Relaxed structures from a DFT study of these cases:
- the reaction Y* + F* + CH3OH(g) → Y(OCH3)* + HF(g) at a top Y atom (originally bonded to 8 F) on YF3(010)
- the reaction Y(OCH3)* + 2 F* → Y vacancy + YF2(OCH3)(g) at a top Y atom (originally bonded to 8 F) on YF3(010)
- the reaction Y* + 3 F* → Y vacancy + YF3(g) at a top Y atom (originally bonded to 8 F) on YF3(010)
- the reaction Y* + 3 F* + CH3OH(g) → Y vacancy + YF2(OCH3)(g) + HF(g) at a top Y atom (originally bonded to 8 F) on YF3(010)
- the etch reaction YF3(s) + CH3OH(g) → YF2(OCH3)(g) + HF(g) of bulk YF3 (Pnma)
- the reaction Y* + F* + Si(CH3)3(OCH3)(g) → Y(OCH3)* + SiF(CH3)3(g) at a top Y atom (originally bonded to 8 F) on YF3(010)
- the reaction Y* + 3 F* + Si(CH3)3(OCH3)(g) → Y vacancy + YF2(OCH3)(g) + SiF(CH3)3(g) at a top Y atom (originally bonded to 8 F) on YF3(010)
- a top Y atom (originally bonded to 8 F) carrying 1 OCH3 (the surface has 1 F fewer) on YF3(010)

They can include metastable forms and reference structures, such as a clean host or a free molecule. Learned potentials proposed many of the starting structures, and made any amorphous part.

A slab (1 C, 107 F, 3 H, 1 O and 36 Y atoms), relaxed in r2SCAN+rVV10 with the first 36 atoms held:
148
Lattice="13.0249 0 0 4.3416 12.7437 0 0 0 30" pbc="T T F"
F 1.567 1.014 6
F 5.909 1.014 6
F 10.25 1.014 6
F 4.946 4.2 6
F 9.287 4.2 6
F 13.629 4.2 6
F 5.909 7.386 6
F 10.25 7.386 6
F 14.592 7.386 6
F 4.946 10.572 6
F 9.287 10.572 6
F 13.629 10.572 6
F 3.89 0.137 7.216
F 8.231 0.137 7.216
F 12.573 0.137 7.216
F 2.623 3.323 7.216
F 6.965 3.323 7.216
F 11.306 3.323 7.216
F 3.889 6.509 7.216
F 8.231 6.509 7.216
F 12.573 6.509 7.216
F 6.965 9.695 7.216
F 11.306 9.695 7.216
F 15.648 9.695 7.216
Y 4.694 2.387 7.258
Y 9.035 2.386 7.258
Y 13.377 2.387 7.258
Y 6.161 5.572 7.258
Y 10.502 5.572 7.258
Y 14.844 5.572 7.258
Y 4.694 8.758 7.258
Y 9.035 8.758 7.258
Y 13.377 8.758 7.258
Y 6.161 11.944 7.258
Y 10.502 11.944 7.258
Y 14.844 11.944 7.258
F 1.62 1.057 8.572
F 5.961 1.057 8.571
F 10.303 1.057 8.572
F 4.894 4.243 8.572
F 9.235 4.243 8.572
F 13.577 4.243 8.572
F 5.961 7.429 8.571
F 10.302 7.429 8.573
F 14.645 7.429 8.572
F 4.893 10.615 8.571
F 9.235 10.615 8.573
F 13.577 10.614 8.572
F 3.821 2.142 9.392
F 8.161 2.141 9.39
F 12.504 2.142 9.392
F 2.693 5.327 9.391
F 7.034 5.326 9.39
F 11.376 5.328 9.39
F 3.821 8.513 9.391
F 8.161 8.515 9.389
F 12.503 8.513 9.391
F 7.033 11.7 9.392
F 11.376 11.699 9.39
F 15.717 11.699 9.391
Y 2.461 0.833 10.685
Y 6.803 0.831 10.684
Y 11.145 0.832 10.685
F 1.794 3.047 10.686
F 6.135 3.045 10.686
F 10.477 3.044 10.685
Y 4.052 4.018 10.685
Y 8.393 4.017 10.686
Y 12.732 4.019 10.686
F 4.718 6.233 10.685
F 9.058 6.232 10.685
F 13.404 6.231 10.686
Y 2.464 7.204 10.684
Y 6.805 7.204 10.683
Y 11.144 7.202 10.689
F 6.135 9.419 10.685
F 10.479 9.419 10.689
F 14.821 9.418 10.686
Y 4.051 10.39 10.685
Y 8.392 10.39 10.688
Y 12.734 10.389 10.684
F 4.718 12.605 10.686
F 9.059 12.605 10.686
F 13.403 12.602 10.685
F 3.819 2.142 11.982
F 8.162 2.136 11.977
F 12.502 2.143 11.982
F 2.694 5.327 11.979
F 7.03 5.324 11.975
F 11.374 5.326 11.977
F 3.823 8.513 11.98
F 8.161 8.513 11.974
F 12.51 8.511 11.977
F 7.031 11.702 11.981
F 11.376 11.699 11.977
F 15.719 11.699 11.981
F 1.619 1.06 12.802
F 5.959 1.056 12.798
F 10.304 1.055 12.8
F 4.89 4.245 12.801
F 9.23 4.237 12.8
F 13.579 4.241 12.801
F 5.965 7.428 12.799
F 10.305 7.43 12.802
F 14.65 7.428 12.801
F 4.892 10.615 12.8
F 9.229 10.621 12.805
F 13.58 10.617 12.797
Y 4.695 2.387 14.113
Y 9.034 2.384 14.111
Y 13.373 2.389 14.114
F 6.961 3.319 14.148
Y 6.168 5.57 14.109
Y 10.492 5.577 14.126
Y 14.848 5.57 14.11
F 8.245 6.5 14.13
F 12.574 6.505 14.148
Y 4.699 8.759 14.112
Y 9.033 8.751 14.118
Y 13.383 8.759 14.105
F 11.319 9.704 14.137
Y 6.157 11.947 14.112
Y 10.503 11.943 14.108
Y 14.845 11.944 14.113
F 3.888 0.135 14.164
F 8.232 0.132 14.154
F 12.571 0.138 14.154
F 2.624 3.324 14.16
F 11.305 3.322 14.164
F 3.891 6.512 14.16
F 6.961 9.705 14.163
F 15.647 9.689 14.155
F 1.561 1.016 15.375
F 5.911 1.014 15.371
F 10.247 1.009 15.374
F 4.952 4.201 15.373
F 9.276 4.184 15.378
F 13.628 4.206 15.375
F 5.921 7.385 15.367
F 14.585 7.379 15.377
F 4.937 10.575 15.372
F 9.318 10.563 15.389
F 13.63 10.568 15.375
O 10.215 7.387 15.479
H 12.068 7.351 16.44
C 11.063 7.792 16.536
H 11.163 8.883 16.572
H 10.664 7.466 17.501

A slab (1 C, 107 F, 3 H, 1 O and 36 Y atoms), relaxed in r2SCAN+rVV10 with the first 36 atoms held:
148
Lattice="13.0249 0 0 4.3416 12.7437 0 0 0 30" pbc="T T F"
F 1.567 1.014 6
F 5.909 1.014 6
F 10.25 1.014 6
F 4.946 4.2 6
F 9.287 4.2 6
F 13.629 4.2 6
F 5.909 7.386 6
F 10.25 7.386 6
F 14.592 7.386 6
F 4.946 10.572 6
F 9.287 10.572 6
F 13.629 10.572 6
F 3.89 0.137 7.216
F 8.231 0.137 7.216
F 12.573 0.137 7.216
F 2.623 3.323 7.216
F 6.965 3.323 7.216
F 11.306 3.323 7.216
F 3.889 6.509 7.216
F 8.231 6.509 7.216
F 12.573 6.509 7.216
F 6.965 9.695 7.216
F 11.306 9.695 7.216
F 15.648 9.695 7.216
Y 4.694 2.387 7.258
Y 9.035 2.386 7.258
Y 13.377 2.387 7.258
Y 6.161 5.572 7.258
Y 10.502 5.572 7.258
Y 14.844 5.572 7.258
Y 4.694 8.758 7.258
Y 9.035 8.758 7.258
Y 13.377 8.758 7.258
Y 6.161 11.944 7.258
Y 10.502 11.944 7.258
Y 14.844 11.944 7.258
F 1.617 1.057 8.571
F 5.957 1.057 8.571
F 10.307 1.06 8.574
F 4.895 4.243 8.571
F 9.233 4.244 8.569
F 13.577 4.242 8.573
F 5.961 7.427 8.572
F 10.301 7.427 8.573
F 14.647 7.431 8.57
F 4.889 10.618 8.571
F 9.231 10.616 8.57
F 13.579 10.614 8.571
F 3.812 2.146 9.386
F 8.159 2.136 9.385
F 12.515 2.143 9.414
F 2.693 5.328 9.387
F 7.036 5.324 9.394
F 11.376 5.327 9.396
F 3.823 8.517 9.39
F 8.159 8.51 9.387
F 12.504 8.511 9.389
F 7.023 11.698 9.391
F 11.381 11.697 9.382
F 15.715 11.707 9.397
Y 2.458 0.834 10.686
Y 6.8 0.823 10.681
Y 11.14 0.843 10.698
F 1.787 3.049 10.705
F 6.137 3.042 10.685
F 10.476 3.045 10.659
Y 4.053 4.019 10.682
Y 8.397 4.005 10.681
Y 12.739 4.03 10.695
F 4.723 6.231 10.68
F 9.066 6.223 10.692
F 13.402 6.237 10.684
Y 2.465 7.21 10.679
Y 6.807 7.197 10.686
Y 11.142 7.204 10.689
F 6.133 9.418 10.687
F 10.472 9.413 10.677
F 14.824 9.423 10.682
Y 4.049 10.398 10.686
Y 8.386 10.389 10.68
Y 12.734 10.386 10.683
F 4.707 12.621 10.694
F 9.054 12.599 10.67
F 13.405 12.603 10.694
F 3.829 2.134 11.962
F 8.163 2.122 11.971
F 12.453 2.198 12.038
F 2.688 5.335 11.964
F 7.06 5.309 11.988
F 11.379 5.328 11.996
F 3.824 8.518 11.979
F 8.165 8.511 11.969
F 12.502 8.511 11.974
F 7.028 11.705 11.977
F 11.364 11.678 11.962
F 15.712 11.712 11.985
F 5.945 1.03 12.78
F 1.591 1.058 12.794
F 10.308 1.079 12.833
F 9.309 4.171 12.784
F 4.885 4.266 12.789
F 13.559 4.274 12.835
F 5.962 7.415 12.79
F 10.317 7.439 12.805
F 14.64 7.437 12.79
F 4.882 10.631 12.8
F 9.223 10.614 12.791
F 13.577 10.6 12.796
F 8.201 0.113 14.095
Y 4.702 2.383 14.091
Y 8.99 2.367 14.124
Y 13.397 2.42 14.142
F 2.653 3.307 14.087
F 6.909 3.266 14.074
Y 6.186 5.562 14.114
Y 10.464 5.573 14.126
Y 14.891 5.59 14.101
F 8.226 6.556 14.085
Y 13.365 8.746 14.112
Y 4.709 8.762 14.108
Y 9.027 8.76 14.105
F 6.955 9.699 14.133
Y 10.49 11.934 14.103
Y 14.835 11.93 14.113
Y 6.151 11.958 14.112
F 3.881 0.138 14.151
F 12.553 0.159 14.199
F 3.917 6.52 14.153
F 12.552 6.511 14.2
F 11.293 9.686 14.156
F 15.658 9.699 14.158
O 11.295 3.344 14.63
F 8.986 4.303 15.289
F 10.114 0.92 15.42
F 1.58 1.027 15.382
F 5.915 1.006 15.361
F 4.963 4.197 15.366
F 13.834 4.232 15.422
F 5.935 7.386 15.363
F 10.206 7.375 15.394
F 14.612 7.399 15.361
F 4.956 10.575 15.375
F 9.272 10.57 15.369
F 13.616 10.555 15.369
C 11.399 3.306 16.065
H 12.186 2.608 16.402
H 10.479 2.965 16.535
H 11.672 4.285 16.476

A slab (1 C, 107 F, 3 H, 1 O and 36 Y atoms), relaxed in r2SCAN+rVV10 with the first 36 atoms held:
148
Lattice="13.0249 0 0 4.3416 12.7437 0 0 0 30" pbc="T T F"
F 1.567 1.014 6
F 5.909 1.014 6
F 10.25 1.014 6
F 4.946 4.2 6
F 9.287 4.2 6
F 13.629 4.2 6
F 5.909 7.386 6
F 10.25 7.386 6
F 14.592 7.386 6
F 4.946 10.572 6
F 9.287 10.572 6
F 13.629 10.572 6
F 3.89 0.137 7.216
F 8.231 0.137 7.216
F 12.573 0.137 7.216
F 2.623 3.323 7.216
F 6.965 3.323 7.216
F 11.306 3.323 7.216
F 3.889 6.509 7.216
F 8.231 6.509 7.216
F 12.573 6.509 7.216
F 6.965 9.695 7.216
F 11.306 9.695 7.216
F 15.648 9.695 7.216
Y 4.694 2.387 7.258
Y 9.035 2.386 7.258
Y 13.377 2.387 7.258
Y 6.161 5.572 7.258
Y 10.502 5.572 7.258
Y 14.844 5.572 7.258
Y 4.694 8.758 7.258
Y 9.035 8.758 7.258
Y 13.377 8.758 7.258
Y 6.161 11.944 7.258
Y 10.502 11.944 7.258
Y 14.844 11.944 7.258
F 1.616 1.056 8.571
F 5.964 1.059 8.571
F 10.308 1.06 8.571
F 4.897 4.242 8.572
F 9.237 4.244 8.571
F 13.572 4.246 8.574
F 5.958 7.428 8.571
F 10.303 7.428 8.573
F 14.647 7.43 8.569
F 4.889 10.614 8.572
F 9.236 10.615 8.569
F 13.578 10.613 8.573
F 3.814 2.139 9.382
F 8.173 2.141 9.392
F 12.507 2.15 9.397
F 2.694 5.321 9.385
F 7.043 5.332 9.387
F 11.365 5.329 9.413
F 3.816 8.51 9.394
F 8.161 8.511 9.386
F 12.505 8.514 9.397
F 7.033 11.697 9.386
F 11.38 11.699 9.388
F 15.714 11.699 9.392
Y 2.46 0.827 10.682
Y 6.809 0.832 10.683
Y 11.15 0.84 10.683
F 1.792 3.045 10.695
F 6.141 3.04 10.67
F 10.491 3.065 10.693
Y 4.053 4.007 10.681
Y 8.397 4.02 10.686
Y 12.739 4.03 10.697
F 4.716 6.227 10.685
F 9.069 6.234 10.705
F 13.403 6.232 10.659
Y 2.458 7.19 10.68
Y 6.798 7.205 10.684
Y 11.141 7.216 10.694
F 6.127 9.414 10.678
F 10.48 9.421 10.682
F 14.815 9.413 10.695
Y 4.042 10.385 10.687
Y 8.393 10.392 10.677
Y 12.737 10.392 10.689
F 4.714 12.602 10.683
F 9.063 12.599 10.676
F 13.404 12.61 10.687
F 3.834 2.116 11.959
F 8.165 2.15 11.98
F 12.51 2.156 11.985
F 2.691 5.308 11.97
F 7.025 5.319 11.963
F 11.427 5.385 12.037
F 3.792 8.493 11.989
F 8.166 8.517 11.963
F 12.501 8.517 11.996
F 7.032 11.689 11.973
F 11.378 11.697 11.975
F 15.711 11.711 11.974
F 1.617 1.043 12.792
F 5.976 1.047 12.798
F 10.313 1.081 12.798
F 4.91 4.209 12.779
F 9.265 4.246 12.795
F 13.57 4.27 12.832
F 5.966 7.45 12.79
F 14.571 7.359 12.782
F 10.322 7.46 12.835
F 4.889 10.599 12.79
F 9.244 10.615 12.79
F 13.56 10.632 12.805
F 3.888 0.13 14.141
Y 4.701 2.365 14.102
Y 9.046 2.404 14.114
Y 13.39 2.379 14.112
F 2.649 3.296 14.088
Y 6.15 5.564 14.092
Y 10.487 5.607 14.142
Y 14.889 5.557 14.123
F 3.945 6.445 14.071
F 8.199 6.494 14.089
Y 4.66 8.743 14.115
Y 8.988 8.773 14.101
Y 13.421 8.767 14.124
F 15.649 9.752 14.084
Y 6.154 11.933 14.106
Y 10.516 11.93 14.112
Y 14.841 11.962 14.106
F 8.245 0.141 14.155
F 12.575 0.137 14.152
F 6.973 3.319 14.157
F 11.332 3.354 14.199
F 6.939 9.698 14.15
F 11.332 9.699 14.202
O 12.592 6.535 14.63
F 14.906 7.498 15.283
F 1.574 0.999 15.368
F 5.911 0.995 15.371
F 10.258 1.034 15.373
F 13.767 4.112 15.421
F 4.933 4.185 15.358
F 9.28 4.215 15.383
F 5.883 7.378 15.367
F 10.05 7.415 15.421
F 4.924 10.561 15.364
F 9.266 10.582 15.359
F 13.671 10.571 15.395
C 12.491 6.505 16.065
H 11.704 5.811 16.407
H 13.411 6.165 16.535
H 12.222 7.487 16.471

A molecule (1 C, 2 F, 3 H, 1 O and 1 Y atoms), relaxed in r2SCAN+rVV10:
8
pbc="F F F"
Y -0.824 -1.356 -0.953
F -0.248 -1.756 -2.833
F -2.242 -2.477 -0.083
O 0.063 0.125 0.078
C 0.681 1.151 0.796
H 1.561 0.777 1.33
H 1.011 1.955 0.129
H -0.002 1.582 1.536
